Relaxed structures from a DFT study of C on O's site next to Mg on Zr's site in ZrO2 (P21/c); at a 3-fold site of O

They can include metastable forms, forms that only their symmetry keeps from distorting, and reference structures, such as a clean host or a free molecule. Many lattices were held, and may come from another functional. Learned potentials proposed many of the starting structures, and made any amorphous part.

A supercell with the defect (1 C, 1 Mg, 47 O and 23 Zr atoms, charge +4), relaxed in r2SCAN:
72
Lattice="-6.0151 5.2249 5.2704 -6.0151 -5.2249 5.2704 3.43 0 10.5114" pbc="T T T"
O -3.418 0.981 3.494
Zr -1.839 -0.19 3.802
Zr -4.677 -2.768 4.109
Zr -4.665 2.46 4.235
O -2.964 -1.701 4.485
O -1.107 1.291 5.165
O -0.606 -1.309 5.333
O -5.794 -1.251 5.369
O -5.835 3.989 5.412
O -3.896 -3.554 6.053
O -3.94 1.872 6.213
Zr -2.074 2.689 6.338
Zr -2.183 -2.381 6.405
Zr -5.279 -4.849 6.523
Zr -5.098 0.228 6.806
Zr 0.086 0.183 6.773
O -3.38 -0.848 7.048
O -6.502 -3.842 7.823
O -1.514 1.294 7.795
O -6.702 1.458 7.822
O -1.044 -1.323 7.978
O -6.26 -1.247 7.982
O -5.619 4.027 8.2
O 0.839 0.966 8.592
O -4.363 0.83 8.744
O -9.499 0.974 8.653
C -4.508 4.41 8.778
Zr 2.47 -0.206 8.934
Zr -7.877 -0.212 9.006
Zr -2.587 -0.212 8.989
Zr -5.551 -2.675 9.441
Zr -5.641 2.157 9.537
O -3.736 -1.848 9.585
O -3.908 3.619 9.551
O -9.107 -1.462 10.07
O -1.959 1.285 10.412
O -7.157 1.188 10.481
O -6.576 -1.326 10.58
O -1.457 -1.244 10.63
O -4.723 -3.613 11.137
O -4.72 1.68 11.298
O 0.431 1.651 11.264
Zr -3.029 -2.45 11.577
Zr -2.965 2.774 11.712
Zr -0.765 0.207 12.028
Zr -5.964 0.182 12.11
O -4.234 4.288 12.307
O -4.27 -0.98 12.358
O 1.151 -0.872 12.422
O -2.413 -3.88 13.026
O -2.306 1.331 13.038
O -7.491 1.377 13.051
O -7.256 -1.352 13.156
O -1.858 -1.322 13.236
O -1.934 3.881 13.322
O -10.036 0.314 13.716
O -5.17 0.895 13.918
Zr -3.472 -0.23 14.224
Mg -8.144 -0.077 14.402
Zr -6.428 2.396 14.642
Zr -6.429 -2.816 14.682
O -4.76 -1.627 15.038
O -4.723 3.522 14.956
O -2.885 -3.875 15.598
O -7.901 1.314 15.731
O -2.764 1.291 15.651
O -7.52 -1.327 15.944
O -5.589 1.612 16.515
Zr -4.006 2.719 16.764
Zr -3.972 -2.309 16.867
Zr -6.895 0.21 17.318
O -5.248 -1.013 17.753

A supercell with the defect (1 C, 1 Mg, 47 O and 23 Zr atoms, charge +4), relaxed in HSE06:
72
Lattice="-6.0151 5.2249 5.2704 -6.0151 -5.2249 5.2704 3.43 0 10.5114" pbc="T T T"
O -3.414 0.992 3.468
Zr -1.855 -0.186 3.804
Zr -4.68 -2.763 4.111
Zr -4.663 2.458 4.233
O -2.984 -1.676 4.504
O -1.102 1.295 5.16
O -0.625 -1.31 5.338
O -5.81 -1.246 5.377
O -5.836 3.994 5.413
O -3.894 -3.559 6.033
O -3.921 1.842 6.18
Zr -2.069 2.68 6.331
Zr -2.19 -2.373 6.404
Zr -5.279 -4.839 6.519
Zr -5.1 0.235 6.813
Zr 0.094 0.181 6.773
O -3.398 -0.869 7.076
O -6.472 -3.83 7.824
O -1.503 1.292 7.787
O -6.691 1.465 7.815
O -1.057 -1.317 7.983
O -6.279 -1.236 7.99
O -5.616 4.023 8.199
O -9.498 0.988 8.639
O 0.848 0.973 8.575
O -4.358 0.85 8.725
C -4.499 4.384 8.758
Zr 2.471 -0.204 8.928
Zr -7.893 -0.206 9.005
Zr -2.593 -0.209 8.985
Zr -5.563 -2.653 9.454
Zr -5.643 2.154 9.54
O -3.759 -1.815 9.619
O -3.937 3.614 9.569
O -9.1 -1.477 10.059
O -1.945 1.289 10.406
O -7.152 1.187 10.475
O -6.59 -1.324 10.588
O -1.471 -1.24 10.635
O -4.719 -3.624 11.118
O 0.438 1.644 11.253
O -4.713 1.667 11.285
Zr -3.036 -2.445 11.575
Zr -2.962 2.775 11.709
Zr -0.766 0.212 12.026
Zr -5.958 0.186 12.114
O -4.241 4.275 12.321
O -4.278 -0.99 12.379
O 1.154 -0.88 12.438
O -2.406 -3.88 13.018
O -2.301 1.333 13.029
O -7.469 1.391 13.042
O -7.246 -1.361 13.152
O -1.869 -1.317 13.242
O -1.942 3.881 13.32
O -9.99 0.248 13.649
O -5.166 0.903 13.912
Zr -3.479 -0.23 14.226
Mg -8.122 -0.073 14.395
Zr -6.423 2.404 14.644
Zr -6.42 -2.819 14.679
O -4.729 3.539 14.969
O -4.766 -1.621 15.05
O -2.877 -3.871 15.591
O -2.76 1.298 15.647
O -7.892 1.327 15.727
O -7.527 -1.326 15.948
O -5.584 1.615 16.504
Zr -4.007 2.722 16.754
Zr -3.981 -2.3 16.867
Zr -6.893 0.217 17.316
O -5.25 -1.002 17.752

A supercell with the defect (1 C, 1 Mg, 47 O and 23 Zr atoms, charge +4), relaxed in PBEsol:
72
Lattice="-6.0151 5.2249 5.2704 -6.0151 -5.2249 5.2704 3.43 0 10.5114" pbc="T T T"
O -3.425 0.963 3.494
Zr -1.843 -0.201 3.801
Zr -4.683 -2.778 4.11
Zr -4.67 2.448 4.232
O -2.969 -1.707 4.486
O -1.099 1.285 5.165
O -0.614 -1.31 5.342
O -5.797 -1.248 5.368
O -5.827 3.994 5.41
O -3.899 -3.56 6.046
O -3.935 1.864 6.204
Zr -2.067 2.682 6.328
Zr -2.182 -2.375 6.403
Zr -5.299 -4.835 6.529
Zr -5.101 0.234 6.809
Zr 0.087 0.185 6.778
O -3.388 -0.858 7.057
O -6.51 -3.826 7.825
O -1.513 1.289 7.794
O -6.697 1.459 7.818
O -1.047 -1.323 7.981
O -6.261 -1.244 7.984
O -5.643 4.034 8.207
O 0.837 0.954 8.6
O -4.358 0.836 8.739
O -9.5 0.969 8.654
C -4.525 4.416 8.784
Zr 2.478 -0.213 8.934
Zr -7.874 -0.218 9.003
Zr -2.585 -0.219 8.99
Zr -5.559 -2.672 9.451
Zr -5.642 2.153 9.536
O -3.744 -1.838 9.6
O -3.929 3.623 9.567
O -9.088 -1.503 10.031
O -1.956 1.283 10.414
O -7.156 1.184 10.479
O -6.579 -1.322 10.58
O -1.457 -1.241 10.629
O -4.726 -3.602 11.15
O -4.715 1.679 11.296
O 0.428 1.661 11.27
Zr -3.025 -2.44 11.579
Zr -2.958 2.778 11.714
Zr -0.765 0.214 12.029
Zr -5.959 0.19 12.108
O -4.234 4.287 12.313
O -4.268 -0.974 12.361
O 1.152 -0.867 12.418
O -2.413 -3.88 13.028
O -2.303 1.333 13.041
O -7.481 1.384 13.046
O -7.247 -1.363 13.148
O -1.862 -1.326 13.234
O -1.931 3.878 13.319
O -10.045 0.32 13.708
O -5.17 0.893 13.921
Zr -3.472 -0.239 14.223
Mg -8.138 -0.079 14.397
Zr -6.425 2.396 14.642
Zr -6.43 -2.826 14.68
O -4.76 -1.635 15.03
O -4.717 3.517 14.954
O -2.895 -3.87 15.594
O -7.899 1.322 15.735
O -2.766 1.289 15.654
O -7.519 -1.33 15.949
O -5.59 1.624 16.517
Zr -4.001 2.723 16.76
Zr -3.972 -2.298 16.864
Zr -6.895 0.219 17.318
O -5.238 -0.986 17.732

A supercell with the defect (1 C, 1 Mg, 47 O and 23 Zr atoms, charge +4), relaxed in RPBE:
72
Lattice="-6.0151 5.2249 5.2704 -6.0151 -5.2249 5.2704 3.43 0 10.5114" pbc="T T T"
O -3.415 0.988 3.514
Zr -1.838 -0.191 3.8
Zr -4.677 -2.771 4.109
Zr -4.662 2.466 4.248
O -2.955 -1.711 4.473
O -1.114 1.291 5.169
O -0.592 -1.306 5.328
O -5.787 -1.25 5.37
O -5.842 3.99 5.414
O -3.892 -3.553 6.061
O -3.952 1.896 6.246
Zr -2.075 2.697 6.344
Zr -2.177 -2.377 6.406
Zr -5.28 -4.845 6.52
Zr -5.099 0.233 6.806
Zr 0.085 0.188 6.77
O -3.37 -0.831 7.026
O -6.515 -3.843 7.822
O -1.524 1.294 7.803
O -6.714 1.456 7.826
O -6.253 -1.251 7.978
O -1.033 -1.326 7.976
O -5.622 4.016 8.181
O 0.84 0.969 8.596
O -9.494 0.977 8.655
O -4.375 0.805 8.765
C -4.507 4.408 8.765
Zr 2.466 -0.213 8.938
Zr -7.873 -0.218 9.01
Zr -2.586 -0.217 8.99
Zr -5.546 -2.684 9.436
Zr -5.642 2.155 9.536
O -3.876 3.598 9.51
O -3.719 -1.876 9.556
O -9.123 -1.432 10.103
O -1.968 1.279 10.417
O -7.164 1.189 10.485
O -6.568 -1.324 10.574
O -1.449 -1.246 10.631
O -4.723 -3.607 11.145
O 0.434 1.646 11.269
O -4.721 1.689 11.307
Zr -3.027 -2.448 11.58
Zr -2.961 2.771 11.721
Zr -0.766 0.207 12.028
Zr -5.963 0.185 12.108
O -4.267 -0.977 12.347
O -4.228 4.295 12.293
O 1.14 -0.868 12.414
O -2.419 -3.878 13.03
O -2.308 1.33 13.048
O -7.505 1.371 13.052
O -7.247 -1.355 13.156
O -1.852 -1.322 13.236
O -1.929 3.881 13.331
O -10.055 0.341 13.732
O -5.168 0.896 13.921
Zr -3.47 -0.233 14.228
Mg -8.152 -0.089 14.407
Zr -6.434 2.387 14.641
Zr -6.431 -2.82 14.683
O -4.729 3.517 14.949
O -4.766 -1.621 15.038
O -2.895 -3.873 15.596
O -7.909 1.308 15.738
O -2.766 1.29 15.655
O -7.513 -1.334 15.952
O -5.582 1.596 16.516
Zr -4.012 2.721 16.769
Zr -3.971 -2.308 16.871
Zr -6.898 0.208 17.325
O -5.261 -1.034 17.769
